Relaxed structures from a DFT study of the reaction HfCl4 → HfCl3* + Cl* (dissociative adsorption) on bare Ir(111)

They can include metastable forms and reference structures, such as a clean host or a free molecule. Learned potentials proposed many of the starting structures, and made any amorphous part.

A slab (Cl4HfIr64), relaxed in r2SCAN+rVV10 with the first 32 atoms held:
69
Lattice="10.8437 0 0 -5.4218 9.3909 0 0 0 22.5" pbc="T T F"
Ir 0 1.565 6
Ir 2.711 1.565 6
Ir 5.422 1.565 6
Ir 8.133 1.565 6
Ir -1.355 3.913 6
Ir 1.355 3.913 6
Ir 4.066 3.913 6
Ir 6.777 3.913 6
Ir -2.711 6.261 6
Ir 0 6.261 6
Ir 2.711 6.261 6
Ir 5.422 6.261 6
Ir -4.066 8.608 6
Ir -1.355 8.608 6
Ir 1.355 8.608 6
Ir 4.066 8.608 6
Ir 1.355 0.783 8.213
Ir 4.066 0.783 8.213
Ir 6.777 0.783 8.213
Ir 9.488 0.783 8.213
Ir 0 3.13 8.213
Ir 2.711 3.13 8.213
Ir 5.422 3.13 8.213
Ir 8.133 3.13 8.213
Ir -1.356 5.478 8.213
Ir 1.355 5.478 8.213
Ir 4.066 5.478 8.213
Ir 6.777 5.478 8.213
Ir -2.711 7.826 8.213
Ir 0 7.826 8.213
Ir 2.711 7.826 8.213
Ir 5.422 7.826 8.213
Ir 2.71 0.005 10.382
Ir 5.419 0.017 10.405
Ir 8.126 0.009 10.387
Ir 6.763 2.348 10.399
Ir 1.357 2.35 10.379
Ir 4.078 2.358 10.443
Ir 9.479 2.35 10.38
Ir -2.712 4.706 10.36
Ir -0.009 4.694 10.385
Ir 2.713 4.698 10.388
Ir -1.367 7.044 10.383
Ir 1.354 7.046 10.38
Ir 4.079 7.03 10.415
Ir 6.765 7.035 10.404
Ir 5.418 9.388 10.381
Ir 5.413 4.695 10.452
Ir 1.318 3.912 12.546
Ir 2.679 6.279 12.55
Ir 2.677 1.538 12.554
Ir -0.004 1.562 12.56
Ir 8.16 1.558 12.559
Ir -1.356 3.913 12.56
Ir 6.839 3.907 12.599
Ir -2.681 6.256 12.553
Ir -0.002 6.262 12.562
Ir -4.066 8.627 12.554
Ir -1.369 8.591 12.557
Ir 1.361 8.588 12.555
Ir 4.058 8.622 12.558
Ir 5.426 1.532 12.656
Ir 3.998 3.905 12.661
Ir 5.423 6.291 12.663
Hf 5.95 3.927 14.974
Cl 5.636 1.441 15.103
Cl 3.476 3.928 15.075
Cl 5.633 6.412 15.107
Cl 7.637 3.921 16.583

A slab (Cl4HfIr64), relaxed in r2SCAN+rVV10 with the first 32 atoms held:
69
Lattice="10.8437 0 0 -5.4218 9.3909 0 0 0 22.5" pbc="T T F"
Ir 0 1.565 6
Ir 2.711 1.565 6
Ir 5.422 1.565 6
Ir 8.133 1.565 6
Ir -1.355 3.913 6
Ir 1.355 3.913 6
Ir 4.066 3.913 6
Ir 6.777 3.913 6
Ir -2.711 6.261 6
Ir 0 6.261 6
Ir 2.711 6.261 6
Ir 5.422 6.261 6
Ir -4.066 8.608 6
Ir -1.355 8.608 6
Ir 1.355 8.608 6
Ir 4.066 8.608 6
Ir 1.355 0.783 8.213
Ir 4.066 0.783 8.213
Ir 6.777 0.783 8.213
Ir 9.488 0.783 8.213
Ir 0 3.13 8.213
Ir 2.711 3.13 8.213
Ir 5.422 3.13 8.213
Ir 8.133 3.13 8.213
Ir -1.356 5.478 8.213
Ir 1.355 5.478 8.213
Ir 4.066 5.478 8.213
Ir 6.777 5.478 8.213
Ir -2.711 7.826 8.213
Ir 0 7.826 8.213
Ir 2.711 7.826 8.213
Ir 5.422 7.826 8.213
Ir 5.422 0.005 10.389
Ir 8.129 0.013 10.406
Ir 10.837 0.005 10.387
Ir 6.788 2.348 10.41
Ir 9.468 2.348 10.412
Ir 1.348 2.351 10.384
Ir 4.068 2.351 10.384
Ir -0.001 4.702 10.368
Ir 2.709 4.696 10.39
Ir 5.418 4.704 10.368
Ir 8.13 4.697 10.431
Ir -4.058 7.035 10.413
Ir -1.37 7.033 10.414
Ir 1.35 7.044 10.388
Ir 4.068 7.042 10.388
Ir -2.714 9.388 10.385
Ir 0.024 1.564 12.563
Ir 2.71 1.566 12.563
Ir 5.397 1.566 12.562
Ir -1.316 3.91 12.59
Ir 1.357 3.91 12.564
Ir 4.067 3.911 12.566
Ir 6.739 3.909 12.597
Ir 0.024 6.252 12.559
Ir 2.711 6.258 12.568
Ir 5.397 6.252 12.558
Ir -4.074 8.629 12.557
Ir -1.349 8.628 12.557
Ir 1.342 8.585 12.557
Ir 4.079 8.588 12.558
Ir 8.133 1.544 12.655
Ir -2.709 6.276 12.669
Hf 8.067 3.912 15.027
Cl 8.082 1.38 15.059
Cl -2.753 6.443 15.07
Cl -0.739 3.905 16.191
Cl 6.176 3.91 16.399

A slab (Cl4HfIr64), relaxed in r2SCAN+rVV10 with the first 32 atoms held:
69
Lattice="10.8437 0 0 -5.4218 9.3909 0 0 0 22.5" pbc="T T F"
Ir 0 1.565 6
Ir 2.711 1.565 6
Ir 5.422 1.565 6
Ir 8.133 1.565 6
Ir -1.355 3.913 6
Ir 1.355 3.913 6
Ir 4.066 3.913 6
Ir 6.777 3.913 6
Ir -2.711 6.261 6
Ir 0 6.261 6
Ir 2.711 6.261 6
Ir 5.422 6.261 6
Ir -4.066 8.608 6
Ir -1.355 8.608 6
Ir 1.355 8.608 6
Ir 4.066 8.608 6
Ir 1.355 0.783 8.213
Ir 4.066 0.783 8.213
Ir 6.777 0.783 8.213
Ir 9.488 0.783 8.213
Ir 0 3.13 8.213
Ir 2.711 3.13 8.213
Ir 5.422 3.13 8.213
Ir 8.133 3.13 8.213
Ir -1.356 5.478 8.213
Ir 1.355 5.478 8.213
Ir 4.066 5.478 8.213
Ir 6.777 5.478 8.213
Ir -2.711 7.826 8.213
Ir 0 7.826 8.213
Ir 2.711 7.826 8.213
Ir 5.422 7.826 8.213
Ir -0.002 0.017 10.417
Ir 2.705 0.009 10.39
Ir 5.42 0 10.386
Ir 8.133 0 10.389
Ir -1.346 2.347 10.414
Ir 1.349 2.344 10.396
Ir 6.777 2.349 10.386
Ir 4.059 2.352 10.383
Ir -2.707 4.694 10.388
Ir 0 4.696 10.38
Ir 2.711 4.703 10.397
Ir 5.41 4.696 10.39
Ir -1.352 7.04 10.388
Ir 1.361 7.035 10.413
Ir 4.052 7.037 10.417
Ir 6.771 7.047 10.384
Ir 0 1.557 12.65
Ir 2.737 1.551 12.566
Ir 5.426 1.563 12.564
Ir 8.112 1.563 12.562
Ir -1.374 3.933 12.566
Ir 1.351 3.915 12.581
Ir 4.092 3.897 12.566
Ir 6.779 3.912 12.565
Ir -2.716 6.264 12.565
Ir -0.027 6.266 12.565
Ir 2.718 6.265 12.649
Ir 5.444 6.258 12.563
Ir -4.053 8.591 12.563
Ir -1.354 8.608 12.565
Ir 1.347 8.626 12.562
Ir 4.061 8.612 12.561
Cl 0.094 1.689 15.072
Hf 1.374 3.906 15.144
Cl 2.653 6.121 15.072
Cl 3.144 2.882 16.268
Cl -0.398 4.928 16.265

A slab (Cl4HfIr64), relaxed in r2SCAN+rVV10 with the first 32 atoms held:
69
Lattice="10.8437 0 0 -5.4218 9.3909 0 0 0 22.5" pbc="T T F"
Ir 0 1.565 6
Ir 2.711 1.565 6
Ir 5.422 1.565 6
Ir 8.133 1.565 6
Ir -1.356 3.913 6
Ir 1.356 3.913 6
Ir 4.066 3.913 6
Ir 6.777 3.913 6
Ir -2.711 6.261 6
Ir 0 6.261 6
Ir 2.711 6.261 6
Ir 5.422 6.261 6
Ir -4.066 8.608 6
Ir -1.356 8.608 6
Ir 1.356 8.608 6
Ir 4.066 8.608 6
Ir 1.356 0.783 8.214
Ir 4.066 0.783 8.214
Ir 6.777 0.783 8.214
Ir 9.488 0.783 8.214
Ir 0 3.13 8.214
Ir 2.711 3.13 8.214
Ir 5.422 3.13 8.214
Ir 8.133 3.13 8.214
Ir -1.356 5.478 8.214
Ir 1.356 5.478 8.214
Ir 4.066 5.478 8.214
Ir 6.777 5.478 8.214
Ir -2.711 7.826 8.214
Ir 0 7.826 8.214
Ir 2.711 7.826 8.214
Ir 5.422 7.826 8.214
Ir 2.706 0.004 10.379
Ir 5.423 0.003 10.382
Ir 8.136 0.022 10.416
Ir 10.838 0.006 10.389
Ir 4.06 2.35 10.381
Ir 6.787 2.345 10.403
Ir 1.338 2.357 10.442
Ir 0.003 4.688 10.4
Ir 2.694 4.691 10.406
Ir 5.425 4.691 10.383
Ir 8.12 4.694 10.36
Ir -4.064 7.042 10.386
Ir -1.355 7.039 10.38
Ir 1.348 7.04 10.389
Ir 4.061 7.047 10.381
Ir -1.352 2.344 10.452
Ir -4.044 8.578 12.546
Ir 2.751 1.55 12.554
Ir 5.405 1.559 12.553
Ir 4.087 3.91 12.558
Ir 6.766 3.942 12.553
Ir -1.381 3.969 12.598
Ir -2.712 6.261 12.562
Ir -0.009 6.288 12.559
Ir 2.726 6.276 12.556
Ir 5.422 6.257 12.563
Ir -1.352 8.608 12.56
Ir 1.346 8.596 12.56
Ir 4.066 8.571 12.551
Ir 0.042 1.51 12.663
Ir 8.106 1.551 12.663
Ir 1.382 3.933 12.653
Hf -0.961 3.186 14.972
Cl 0.283 1.048 15.078
Cl 7.893 1.665 15.105
Cl 1.346 4.17 15.099
Cl -1.802 4.646 16.583

A slab (Cl4HfIr64), relaxed in r2SCAN+rVV10 with the first 32 atoms held:
69
Lattice="10.8437 0 0 -5.4218 9.3909 0 0 0 22.5" pbc="T T F"
Ir 0 1.565 6
Ir 2.711 1.565 6
Ir 5.422 1.565 6
Ir 8.133 1.565 6
Ir -1.355 3.913 6
Ir 1.355 3.913 6
Ir 4.066 3.913 6
Ir 6.777 3.913 6
Ir -2.711 6.261 6
Ir 0 6.261 6
Ir 2.711 6.261 6
Ir 5.422 6.261 6
Ir -4.066 8.608 6
Ir -1.355 8.608 6
Ir 1.355 8.608 6
Ir 4.066 8.608 6
Ir 1.355 0.783 8.213
Ir 4.066 0.783 8.213
Ir 6.777 0.783 8.213
Ir 9.488 0.783 8.213
Ir 0 3.13 8.213
Ir 2.711 3.13 8.213
Ir 5.422 3.13 8.213
Ir 8.133 3.13 8.213
Ir -1.356 5.478 8.213
Ir 1.355 5.478 8.213
Ir 4.066 5.478 8.213
Ir 6.777 5.478 8.213
Ir -2.711 7.826 8.213
Ir 0 7.826 8.213
Ir 2.711 7.826 8.213
Ir 5.422 7.826 8.213
Ir 0.001 0.008 10.378
Ir 2.71 0 10.422
Ir 8.133 0.003 10.385
Ir -1.355 2.346 10.387
Ir 4.071 2.345 10.369
Ir 6.771 2.348 10.388
Ir 1.348 2.369 10.417
Ir -2.715 4.701 10.39
Ir -0.001 4.696 10.388
Ir 2.709 4.694 10.387
Ir 5.421 4.696 10.39
Ir -4.062 7.042 10.366
Ir -1.343 7.048 10.446
Ir 1.35 7.045 10.387
Ir 4.045 7.034 10.421
Ir -0.014 9.39 10.409
Ir -0.01 1.557 12.586
Ir 2.717 1.594 12.598
Ir 5.432 1.585 12.562
Ir 8.135 1.565 12.567
Ir -1.388 3.893 12.561
Ir 1.358 3.873 12.588
Ir 4.094 3.893 12.56
Ir 6.779 3.913 12.569
Ir -2.735 6.242 12.563
Ir -0.026 6.264 12.579
Ir 2.755 6.283 12.592
Ir 5.435 6.264 12.563
Ir -4.105 8.589 12.596
Ir 1.376 8.642 12.553
Ir 4.072 8.616 12.566
Ir -1.34 8.605 12.682
Cl 1.356 5.477 14.483
Hf 2.165 0.258 14.939
Cl -1.151 8.518 15.209
Cl -4.824 8.394 16.131
Cl 2.255 2.248 16.158

A slab (Cl4HfIr64), relaxed in r2SCAN+rVV10 with the first 32 atoms held:
69
Lattice="10.8437 0 0 -5.4218 9.3909 0 0 0 22.5" pbc="T T F"
Ir 0 1.565 6
Ir 2.711 1.565 6
Ir 5.422 1.565 6
Ir 8.133 1.565 6
Ir -1.355 3.913 6
Ir 1.355 3.913 6
Ir 4.066 3.913 6
Ir 6.777 3.913 6
Ir -2.711 6.261 6
Ir 0 6.261 6
Ir 2.711 6.261 6
Ir 5.422 6.261 6
Ir -4.066 8.608 6
Ir -1.355 8.608 6
Ir 1.355 8.608 6
Ir 4.066 8.608 6
Ir 1.355 0.783 8.213
Ir 4.066 0.783 8.213
Ir 6.777 0.783 8.213
Ir 9.488 0.783 8.213
Ir 0 3.13 8.213
Ir 2.711 3.13 8.213
Ir 5.422 3.13 8.213
Ir 8.133 3.13 8.213
Ir -1.356 5.478 8.213
Ir 1.355 5.478 8.213
Ir 4.066 5.478 8.213
Ir 6.777 5.478 8.213
Ir -2.711 7.826 8.213
Ir 0 7.826 8.213
Ir 2.711 7.826 8.213
Ir 5.422 7.826 8.213
Ir 2.708 0.001 10.419
Ir 5.416 0.006 10.381
Ir 8.125 0.003 10.385
Ir 4.067 2.344 10.38
Ir 6.768 2.347 10.388
Ir 9.487 2.348 10.387
Ir 1.345 2.369 10.406
Ir -0.001 4.697 10.391
Ir 2.707 4.693 10.386
Ir 5.418 4.692 10.386
Ir 8.13 4.698 10.388
Ir -1.345 7.029 10.404
Ir 1.349 7.043 10.387
Ir 4.043 7.034 10.42
Ir -4.066 7.057 10.404
Ir -5.411 9.388 10.406
Ir -0.018 1.573 12.56
Ir 2.724 1.595 12.595
Ir 5.428 1.569 12.588
Ir 8.134 1.565 12.568
Ir -1.388 3.894 12.561
Ir 1.358 3.869 12.589
Ir 4.097 3.9 12.562
Ir 6.779 3.912 12.567
Ir -2.713 6.243 12.56
Ir 5.426 6.245 12.559
Ir -0.038 6.285 12.586
Ir 2.751 6.283 12.592
Ir -1.327 8.603 12.593
Ir 1.36 8.641 12.56
Ir 4.054 8.619 12.559
Ir -4.084 8.597 12.671
Cl 1.351 5.474 14.476
Hf 3.249 0.347 14.94
Cl -4.219 8.513 15.221
Cl 3.042 2.337 16.149
Cl -0.471 8.625 16.098

A slab (Cl4HfIr64), relaxed in r2SCAN+rVV10 with the first 32 atoms held:
69
Lattice="10.8437 0 0 -5.4218 9.3909 0 0 0 22.5" pbc="T T F"
Ir 0 1.565 6
Ir 2.711 1.565 6
Ir 5.422 1.565 6
Ir 8.133 1.565 6
Ir -1.355 3.913 6
Ir 1.355 3.913 6
Ir 4.066 3.913 6
Ir 6.777 3.913 6
Ir -2.711 6.261 6
Ir 0 6.261 6
Ir 2.711 6.261 6
Ir 5.422 6.261 6
Ir -4.066 8.608 6
Ir -1.355 8.608 6
Ir 1.355 8.608 6
Ir 4.066 8.608 6
Ir 1.355 0.783 8.213
Ir 4.066 0.783 8.213
Ir 6.777 0.783 8.213
Ir 9.488 0.783 8.213
Ir 0 3.13 8.213
Ir 2.711 3.13 8.213
Ir 5.422 3.13 8.213
Ir 8.133 3.13 8.213
Ir -1.356 5.478 8.213
Ir 1.355 5.478 8.213
Ir 4.066 5.478 8.213
Ir 6.777 5.478 8.213
Ir -2.711 7.826 8.213
Ir 0 7.826 8.213
Ir 2.711 7.826 8.213
Ir 5.422 7.826 8.213
Ir 2.705 0.002 10.384
Ir 5.42 0.03 10.418
Ir 8.137 0.006 10.401
Ir 6.789 2.342 10.417
Ir 9.486 2.345 10.424
Ir 1.349 2.352 10.381
Ir 4.061 2.351 10.386
Ir 0.002 4.693 10.375
Ir 2.72 4.681 10.423
Ir 5.423 4.694 10.389
Ir 8.102 4.679 10.408
Ir -1.357 7.04 10.383
Ir 1.35 7.043 10.384
Ir 4.066 7.043 10.388
Ir 6.777 7.041 10.389
Ir 5.413 9.39 10.373
Ir 0.032 1.544 12.594
Ir 2.684 1.54 12.558
Ir 5.404 1.515 12.589
Ir 1.354 3.919 12.578
Ir 4.024 3.939 12.588
Ir -1.334 3.964 12.597
Ir 6.805 3.951 12.59
Ir -2.702 6.275 12.565
Ir 0.002 6.266 12.565
Ir 2.704 6.271 12.566
Ir 5.426 6.295 12.561
Ir -4.065 8.614 12.566
Ir -1.363 8.595 12.562
Ir 1.349 8.582 12.556
Ir 4.083 8.588 12.557
Ir 8.147 1.529 12.673
Cl 5.371 3.158 14.479
Hf -0.999 2.895 14.95
Cl 8.108 1.243 15.191
Cl 1.029 2.354 15.983
Cl -1.832 4.644 16.241

A slab (Cl4HfIr64), relaxed in r2SCAN+rVV10 with the first 32 atoms held:
69
Lattice="10.8437 0 0 -5.4218 9.3909 0 0 0 22.5" pbc="T T F"
Ir 0 1.565 6
Ir 2.711 1.565 6
Ir 5.422 1.565 6
Ir 8.133 1.565 6
Ir -1.356 3.913 6
Ir 1.356 3.913 6
Ir 4.066 3.913 6
Ir 6.777 3.913 6
Ir -2.711 6.261 6
Ir 0 6.261 6
Ir 2.711 6.261 6
Ir 5.422 6.261 6
Ir -4.066 8.608 6
Ir -1.356 8.608 6
Ir 1.356 8.608 6
Ir 4.066 8.608 6
Ir 1.356 0.783 8.214
Ir 4.066 0.783 8.214
Ir 6.777 0.783 8.214
Ir 9.488 0.783 8.214
Ir 0 3.13 8.214
Ir 2.711 3.13 8.214
Ir 5.422 3.13 8.214
Ir 8.133 3.13 8.214
Ir -1.356 5.478 8.214
Ir 1.356 5.478 8.214
Ir 4.066 5.478 8.214
Ir 6.777 5.478 8.214
Ir -2.711 7.826 8.214
Ir 0 7.826 8.214
Ir 2.711 7.826 8.214
Ir 5.422 7.826 8.214
Ir -0.005 0.035 10.41
Ir 2.704 0.002 10.389
Ir 5.421 0.008 10.374
Ir 8.128 0.003 10.425
Ir 1.35 2.347 10.389
Ir 4.063 2.348 10.386
Ir 6.777 2.341 10.402
Ir 9.475 2.341 10.418
Ir -2.692 4.682 10.417
Ir 0 4.697 10.387
Ir 2.685 4.694 10.425
Ir 5.417 4.701 10.384
Ir -1.356 7.046 10.385
Ir 1.357 7.049 10.381
Ir 4.058 7.042 10.376
Ir 6.771 7.048 10.382
Ir 0.021 1.523 12.592
Ir 2.74 1.545 12.561
Ir 5.396 1.562 12.557
Ir 1.398 3.937 12.591
Ir 4.079 3.911 12.566
Ir 6.756 3.933 12.556
Ir -1.391 3.955 12.587
Ir -2.721 6.273 12.563
Ir -0.009 6.298 12.558
Ir 2.715 6.258 12.578
Ir 5.426 6.257 12.564
Ir -4.058 8.593 12.565
Ir -1.352 8.606 12.566
Ir 1.321 8.592 12.595
Ir 4.1 8.565 12.598
Ir 8.095 1.573 12.671
Cl 0.056 3.16 14.481
Hf 3.041 8.824 14.954
Cl 7.858 1.756 15.185
Cl 1.598 7.289 15.97
Cl 4.971 8.719 16.249
